Relaxed structures from a DFT study of atomic H adsorbed on Si-terminated tetragonal MoSi2(112) precovered with 7.3 H per nm²

They can include metastable forms and reference structures, such as a clean host or a free molecule. Learned potentials proposed many of the starting structures, and made any amorphous part.

A slab (H10Mo24Si60), relaxed in rev-vdW-DF2 with the first 48 atoms held:
94
Lattice="12.8556 0 0 -3.222 9.6417 0 0 0 22.5" pbc="T T F"
Si 3.178 3.18 6
Si 9.606 3.18 6
Si -0.039 6.394 6
Si 6.389 6.394 6
Si 3.172 9.608 6
Si 9.6 9.608 6
Si 5.609 2.397 6.673
Si 12.036 2.397 6.673
Si 2.392 5.611 6.673
Si 8.82 5.611 6.673
Si -0.825 8.825 6.673
Si 5.603 8.825 6.673
Mo 1.581 1.583 7.321
Mo 8.009 1.583 7.321
Mo 4.793 4.797 7.321
Mo 11.22 4.797 7.321
Mo 1.576 8.011 7.321
Mo 8.004 8.011 7.321
Si 3.982 0.769 7.968
Si 10.41 0.769 7.968
Si 0.765 3.983 7.968
Si 7.193 3.983 7.968
Si 3.977 7.197 7.968
Si 10.404 7.197 7.968
Si 3.196 3.199 8.641
Si 9.624 3.199 8.641
Si -0.02 6.413 8.641
Si 6.407 6.413 8.641
Si 3.191 9.627 8.641
Si 9.619 9.627 8.641
Mo 5.597 2.385 9.289
Mo 12.024 2.385 9.289
Mo 2.38 5.599 9.289
Mo 8.808 5.599 9.289
Mo -0.836 8.813 9.289
Mo 5.591 8.813 9.289
Si 1.57 1.571 9.937
Si 7.997 1.571 9.937
Si 4.781 4.785 9.937
Si 11.209 4.785 9.937
Si 1.564 7.999 9.937
Si 7.992 7.999 9.937
Si 4 0.787 10.609
Si 10.428 0.787 10.609
Si 0.784 4.001 10.609
Si 7.212 4.001 10.609
Si 3.995 7.215 10.609
Si 10.423 7.215 10.609
Mo 3.186 3.21 11.272
Mo 9.618 3.184 11.275
Mo -0.009 6.392 11.263
Mo 6.401 6.404 11.278
Mo 3.205 9.614 11.267
Mo 9.603 9.635 11.268
Si 5.617 2.4 11.876
Si 12.039 2.4 11.883
Si 2.387 5.619 11.884
Si 8.823 5.614 11.878
Si -0.811 8.829 11.866
Si 5.602 8.829 11.887
Si 1.599 1.57 12.747
Si 8.025 1.569 12.75
Si 4.806 4.791 12.742
Si 11.23 4.798 12.741
Si 8.032 8.002 12.738
Si 1.576 8.007 12.772
Mo 4.011 0.792 13.114
Mo -2.41 7.222 13.121
Mo 10.449 0.8 13.211
Mo 0.795 4.016 13.211
Mo 7.227 4.01 13.218
Mo 4.01 7.229 13.203
Si 9.653 3.159 13.848
Si -0.03 6.382 13.848
Si 6.454 6.361 13.85
Si 3.193 9.589 13.845
Si 3.239 3.128 13.857
Si -3.19 9.545 13.855
Si -0.566 2.236 14.494
Si 5.807 2.256 14.498
Si 2.646 5.446 14.492
Si 9.131 5.47 14.488
Si 5.882 8.637 14.5
Si -0.631 8.738 14.47
H 10.196 0.471 14.918
H 0.515 3.72 14.919
H 7.018 3.656 14.926
H 3.798 6.888 14.913
H -0.687 2.193 15.989
H 5.679 2.229 15.995
H 2.512 5.427 15.988
H 9.041 5.472 15.993
H 5.721 8.629 15.992
H -0.69 8.75 15.978

A slab (H10Mo24Si60), relaxed in rev-vdW-DF2 with the first 48 atoms held:
94
Lattice="12.8556 0 0 -3.222 9.6417 0 0 0 22.5" pbc="T T F"
Si 3.178 3.18 6
Si 9.606 3.18 6
Si -0.039 6.394 6
Si 6.389 6.394 6
Si 3.172 9.608 6
Si 9.6 9.608 6
Si 5.609 2.397 6.673
Si 12.036 2.397 6.673
Si 2.392 5.611 6.673
Si 8.82 5.611 6.673
Si -0.825 8.825 6.673
Si 5.603 8.825 6.673
Mo 1.581 1.583 7.321
Mo 8.009 1.583 7.321
Mo 4.793 4.797 7.321
Mo 11.22 4.797 7.321
Mo 1.576 8.011 7.321
Mo 8.004 8.011 7.321
Si 3.982 0.769 7.968
Si 10.41 0.769 7.968
Si 0.765 3.983 7.968
Si 7.193 3.983 7.968
Si 3.977 7.197 7.968
Si 10.404 7.197 7.968
Si 3.196 3.199 8.641
Si 9.624 3.199 8.641
Si -0.02 6.413 8.641
Si 6.407 6.413 8.641
Si 3.191 9.627 8.641
Si 9.619 9.627 8.641
Mo 5.597 2.385 9.289
Mo 12.024 2.385 9.289
Mo 2.38 5.599 9.289
Mo 8.808 5.599 9.289
Mo -0.836 8.813 9.289
Mo 5.591 8.813 9.289
Si 1.57 1.571 9.937
Si 7.997 1.571 9.937
Si 4.781 4.785 9.937
Si 11.209 4.785 9.937
Si 1.564 7.999 9.937
Si 7.992 7.999 9.937
Si 4 0.787 10.609
Si 10.428 0.787 10.609
Si 0.784 4.001 10.609
Si 7.212 4.001 10.609
Si 3.995 7.215 10.609
Si 10.423 7.215 10.609
Mo 3.21 3.186 11.267
Mo 9.609 3.207 11.268
Mo -0.03 6.424 11.271
Mo 6.402 6.398 11.276
Mo 3.184 9.618 11.278
Mo 9.63 9.606 11.263
Si 5.609 2.401 11.886
Si 12.051 2.4 11.865
Si 2.401 5.613 11.875
Si 8.821 5.615 11.883
Si -0.828 8.833 11.883
Si 5.606 8.828 11.877
Si 8.036 1.571 12.744
Si 11.24 4.784 12.745
Si 1.59 8.005 12.741
Si 8.015 8.011 12.744
Si 1.583 1.579 12.773
Si 4.809 4.783 12.751
Mo 10.451 0.794 13.121
Mo 0.795 4.005 13.114
Mo 4.017 0.801 13.204
Mo 7.234 4.014 13.211
Mo 4.012 7.223 13.219
Mo 10.436 7.229 13.211
Si 3.2 3.161 13.845
Si 6.439 6.373 13.849
Si 9.609 9.597 13.847
Si 9.673 3.118 13.852
Si 0.022 6.341 13.857
Si 3.238 9.573 13.851
Si 5.888 2.212 14.5
Si -0.63 2.312 14.469
Si 9.08 5.444 14.492
Si 2.589 5.471 14.497
Si -0.571 8.661 14.491
Si 5.915 8.685 14.486
H 3.802 0.462 14.913
H 6.976 3.689 14.918
H 3.805 6.874 14.927
H 10.158 6.93 14.918
H 5.729 2.202 15.992
H -0.689 2.324 15.977
H 2.463 5.444 15.994
H 8.958 5.4 15.988
H -0.704 8.642 15.986
H 5.829 8.682 15.99

A slab (H10Mo24Si60), relaxed in rev-vdW-DF2 with the first 48 atoms held:
94
Lattice="12.8556 0 0 -3.222 9.6417 0 0 0 22.5" pbc="T T F"
Si 3.178 3.18 6
Si 9.606 3.18 6
Si -0.039 6.394 6
Si 6.389 6.394 6
Si 3.172 9.608 6
Si 9.6 9.608 6
Si 5.609 2.397 6.673
Si 12.036 2.397 6.673
Si 2.392 5.611 6.673
Si 8.82 5.611 6.673
Si -0.825 8.825 6.673
Si 5.603 8.825 6.673
Mo 1.581 1.583 7.321
Mo 8.009 1.583 7.321
Mo 4.793 4.797 7.321
Mo 11.22 4.797 7.321
Mo 1.576 8.011 7.321
Mo 8.004 8.011 7.321
Si 3.982 0.769 7.968
Si 10.41 0.769 7.968
Si 0.765 3.983 7.968
Si 7.193 3.983 7.968
Si 3.977 7.197 7.968
Si 10.404 7.197 7.968
Si 3.196 3.199 8.641
Si 9.624 3.199 8.641
Si -0.02 6.413 8.641
Si 6.407 6.413 8.641
Si 3.191 9.627 8.641
Si 9.619 9.627 8.641
Mo 5.597 2.385 9.289
Mo 12.024 2.385 9.289
Mo 2.38 5.599 9.289
Mo 8.808 5.599 9.289
Mo -0.836 8.813 9.289
Mo 5.591 8.813 9.289
Si 1.57 1.571 9.937
Si 7.997 1.571 9.937
Si 4.781 4.785 9.937
Si 11.209 4.785 9.937
Si 1.564 7.999 9.937
Si 7.992 7.999 9.937
Si 4 0.787 10.609
Si 10.428 0.787 10.609
Si 0.784 4.001 10.609
Si 7.212 4.001 10.609
Si 3.995 7.215 10.609
Si 10.423 7.215 10.609
Mo 3.191 3.19 11.281
Mo 9.61 3.202 11.267
Mo -0.006 6.399 11.267
Mo 6.397 6.398 11.274
Mo 3.182 9.62 11.277
Mo 9.626 9.632 11.258
Si 5.609 2.401 11.889
Si 12.043 2.398 11.876
Si 2.388 5.618 11.888
Si 8.825 5.613 11.871
Si -0.821 8.83 11.878
Si 5.608 8.828 11.877
Si 8.041 1.575 12.734
Si 4.817 4.794 12.738
Si 1.581 1.571 12.754
Si 11.215 4.8 12.765
Si 1.584 7.997 12.753
Si 8.022 8.014 12.752
Mo 10.444 0.794 13.115
Mo 10.433 7.22 13.111
Mo 4.011 0.796 13.209
Mo 0.786 4.011 13.209
Mo 7.235 4.018 13.22
Mo 4.021 7.229 13.213
Si 3.23 3.149 13.848
Si 6.447 6.38 13.849
Si 3.233 9.569 13.84
Si 9.647 3.144 13.86
Si -0.021 6.389 13.855
Si 9.62 9.578 13.859
Si 5.906 2.194 14.507
Si -0.728 2.35 14.489
Si 2.664 5.425 14.502
Si 9.042 5.544 14.48
Si -0.679 8.72 14.492
Si 5.897 8.706 14.492
H 3.848 0.419 14.917
H 0.615 3.665 14.92
H 6.917 3.707 14.922
H 3.766 6.881 14.918
H 5.753 2.169 16
H 12.044 2.303 15.988
H 2.516 5.407 15.995
H 8.975 5.514 15.987
H -0.786 8.695 15.991
H 5.779 8.703 15.996

A slab (H10Mo24Si60), relaxed in rev-vdW-DF2 with the first 48 atoms held:
94
Lattice="12.8556 0 0 -3.222 9.6417 0 0 0 22.5" pbc="T T F"
Si 3.178 3.18 6
Si 9.606 3.18 6
Si -0.039 6.394 6
Si 6.389 6.394 6
Si 3.172 9.608 6
Si 9.6 9.608 6
Si 5.609 2.397 6.673
Si 12.036 2.397 6.673
Si 2.392 5.611 6.673
Si 8.82 5.611 6.673
Si -0.825 8.825 6.673
Si 5.603 8.825 6.673
Mo 1.581 1.583 7.321
Mo 8.009 1.583 7.321
Mo 4.793 4.797 7.321
Mo 11.22 4.797 7.321
Mo 1.576 8.011 7.321
Mo 8.004 8.011 7.321
Si 3.982 0.769 7.968
Si 10.41 0.769 7.968
Si 0.765 3.983 7.968
Si 7.193 3.983 7.968
Si 3.977 7.197 7.968
Si 10.404 7.197 7.968
Si 3.196 3.199 8.641
Si 9.624 3.199 8.641
Si -0.02 6.413 8.641
Si 6.407 6.413 8.641
Si 3.191 9.627 8.641
Si 9.619 9.627 8.641
Mo 5.597 2.385 9.289
Mo 12.024 2.385 9.289
Mo 2.38 5.599 9.289
Mo 8.808 5.599 9.289
Mo -0.836 8.813 9.289
Mo 5.591 8.813 9.289
Si 1.57 1.571 9.937
Si 7.997 1.571 9.937
Si 4.781 4.785 9.937
Si 11.209 4.785 9.937
Si 1.564 7.999 9.937
Si 7.992 7.999 9.937
Si 4 0.787 10.609
Si 10.428 0.787 10.609
Si 0.784 4.001 10.609
Si 7.212 4.001 10.609
Si 3.995 7.215 10.609
Si 10.423 7.215 10.609
Mo 3.186 3.21 11.271
Mo 9.618 3.184 11.275
Mo -0.009 6.392 11.263
Mo 6.401 6.404 11.278
Mo 3.205 9.614 11.267
Mo 9.604 9.635 11.268
Si 5.618 2.399 11.875
Si 12.038 2.4 11.884
Si 2.388 5.619 11.884
Si 8.823 5.614 11.878
Si -0.811 8.829 11.866
Si 5.603 8.829 11.886
Si 1.599 1.571 12.745
Si 4.806 4.791 12.741
Si 11.23 4.799 12.741
Si 8.031 8.001 12.74
Si 8.025 1.569 12.751
Si 1.576 8.007 12.772
Mo 4.01 0.792 13.114
Mo -2.41 7.223 13.12
Mo 10.45 0.8 13.211
Mo 0.795 4.017 13.211
Mo 7.228 4.01 13.218
Mo 4.01 7.228 13.204
Si 9.653 3.158 13.848
Si -0.03 6.383 13.847
Si 3.192 9.59 13.846
Si 3.238 3.129 13.856
Si 6.454 6.36 13.85
Si -3.19 9.545 13.853
Si -0.562 2.233 14.494
Si 5.802 2.259 14.497
Si 2.643 5.447 14.492
Si 9.133 5.469 14.488
Si 5.88 8.64 14.499
Si -0.63 8.736 14.47
H 10.201 0.469 14.919
H 7.028 3.65 14.927
H 0.515 3.719 14.918
H 3.805 6.882 14.914
H -0.683 2.19 15.989
H 5.673 2.233 15.994
H 2.507 5.428 15.987
H 9.043 5.471 15.994
H 5.724 8.63 15.992
H -0.689 8.749 15.978
